Relaxed surfaces of ThCu2Zn3 (P6/mmm)

Miller indices refer to the conventional cell with roughly a = 5.2 Å, c = 4.2 Å. A slab's termination, or an adsorbate's site, needn't be the most stable one. Unless it was free, the lattice is the bulk crystal's, which may come from another functional.

A (10-10) slab (4 Cu, 2 Th and 6 Zn atoms), relaxed in RPBE with the first 6 atoms held:
12
Lattice="4.2836 0 0 0 5.2988 0 0 0 23.2682" pbc="T T F"
Zn 2.142 2.649 6.486
Th 0 0 6.723
Cu 0 2.649 8.081
Zn 2.142 1.325 8.854
Zn 2.142 3.974 8.854
Cu 0 0 9.619
Th 0 2.649 11.114
Zn 2.142 0 11.164
Cu 0 0 12.857
Zn 2.142 1.35 13.427
Zn 2.142 3.949 13.427
Cu 0 2.649 13.902

A (10-10) slab with N added as an adsorbate (8 Cu, 1 N, 4 Th and 12 Zn atoms), relaxed in RPBE with the first 12 atoms held:
25
Lattice="4.2836 5.2988 0 -4.2836 5.2988 0 0 0 23.2682" pbc="T T F"
Cu 0 2.649 6.842
Cu 0 7.948 6.842
Zn -2.142 3.951 7.337
Zn 2.142 3.951 7.337
Zn -2.142 6.646 7.337
Zn 2.142 6.646 7.337
Cu 0 0 7.896
Cu 0 5.299 7.896
Th 0 2.649 9.619
Zn -2.142 5.299 9.619
Zn 2.142 5.299 9.619
Th 0 7.948 9.619
Cu -0.001 5.287 11.201
Cu 0.001 10.586 11.201
Zn 2.142 6.693 11.77
Zn 2.142 3.992 11.907
Zn -2.142 6.635 11.861
Zn -2.142 4.008 11.978
Cu -0.007 2.706 12.705
Cu 0.007 8.004 12.705
Th 0.248 5.402 14.227
Th 4.035 5.402 14.227
Zn -2.142 7.826 14.211
Zn -2.142 2.802 14.359
N 2.142 6.094 15.03
